Relaxed structures: Pm-3m BaSnO3(110) on F-43m InP(110)

1 cell of BaSnO3(110) on 1 of InP(110), with [001] along [1-10]; the film is strained by +0.9% and +0.9% in the plane and −0.4% along its normal. The learned potential PET-MAD placed the film on the substrate, for up to three pairs of terminations. DFT then relaxed up to 6 Å on each side of the interface, with the rest of the substrate held and the rest of the film rigid, and the same atoms of each slab alone.

The interface (7 Ba, 11 In, 21 O, 11 P and 7 Sn atoms), relaxed in r2SCAN+rVV10:
57
Lattice="4.162 0 0 0 5.886 0 0 0 56" pbc="T T F"
P 2.079 4.235 6.684
In 4.16 5.468 7.345
In 2.084 2.93 8.904
P 0.002 1.466 9.004
P 2.082 4.383 11.038
In 0.002 5.865 11.098
P 0 1.472 13.144
In 2.081 2.943 13.144
In 0 0 15.225
P 2.081 4.415 15.225
P 0 1.472 17.306
In 2.081 2.943 17.306
In 0 0 19.387
P 2.081 4.415 19.387
P 0 1.472 21.468
In 2.081 2.943 21.468
In 4.16 5.878 23.54
P 2.079 4.406 23.563
P 4.158 1.499 25.599
In 2.077 2.971 25.692
In 4.157 5.757 27.515
P 2.076 4.303 27.851
O 4.157 0.958 29.404
Ba 2.076 2.378 30.55
Sn 4.157 5.483 30.841
O 2.076 5.384 30.951
O 4.157 3.789 31.95
O 4.157 0.974 32.304
Sn 4.157 2.529 33.612
O 2.076 2.561 33.632
Ba 2.076 5.477 33.674
O 4.157 1.063 35.071
O 4.157 4.006 35.071
Ba 2.076 2.535 36.523
O 2.076 5.478 36.523
Sn 4.157 5.478 36.523
O 4.157 1.063 37.975
O 4.157 4.006 37.975
O 2.076 2.535 39.426
Sn 4.157 2.535 39.426
Ba 2.076 5.478 39.426
O 4.157 1.063 40.878
O 4.157 4.006 40.878
Ba 2.076 2.535 42.329
O 2.076 5.478 42.329
Sn 4.157 5.478 42.329
O 4.157 1.063 43.781
O 4.157 4.006 43.781
Sn 4.157 2.527 45.242
O 2.076 2.554 45.248
Ba 2.075 5.45 45.194
O 4.159 0.916 46.488
O 4.156 3.84 46.886
O 2.076 5.202 48.128
Sn 4.158 5.535 48.054
Ba 2.074 2.375 48.295
O 4.156 1.151 49.298

The strained slab of Pm-3m BaSnO3(110) alone (7 Ba, 21 O and 7 Sn atoms), relaxed in r2SCAN+rVV10:
35
Lattice="4.162 0 0 0 5.886 0 0 0 33.6" pbc="T T F"
O 4.157 1.169 6.93
Ba 2.076 2.415 7.921
O 2.076 5.25 8.117
Sn 4.157 5.569 8.176
O 4.157 3.884 9.355
O 4.157 0.956 9.738
O 2.076 2.583 10.986
Sn 4.157 2.563 10.981
Ba 2.075 5.482 11.026
O 4.157 1.095 12.445
O 4.157 4.038 12.445
Ba 2.076 2.566 13.897
O 2.076 5.509 13.897
Sn 4.157 5.509 13.897
O 4.157 1.095 15.348
O 4.157 4.038 15.348
O 2.076 2.566 16.8
Sn 4.157 2.566 16.8
Ba 2.076 5.509 16.8
O 4.157 1.095 18.251
O 4.157 4.038 18.251
Ba 2.076 2.566 19.703
O 2.076 5.509 19.703
Sn 4.157 5.509 19.703
O 4.157 1.095 21.155
O 4.157 4.038 21.155
O 2.076 2.586 22.622
Sn 4.157 2.558 22.616
Ba 2.075 5.481 22.567
O 4.158 0.947 23.862
O 4.156 3.871 24.259
Sn 4.157 5.566 25.428
O 2.076 5.233 25.501
Ba 2.074 2.406 25.669
O 4.155 1.182 26.672
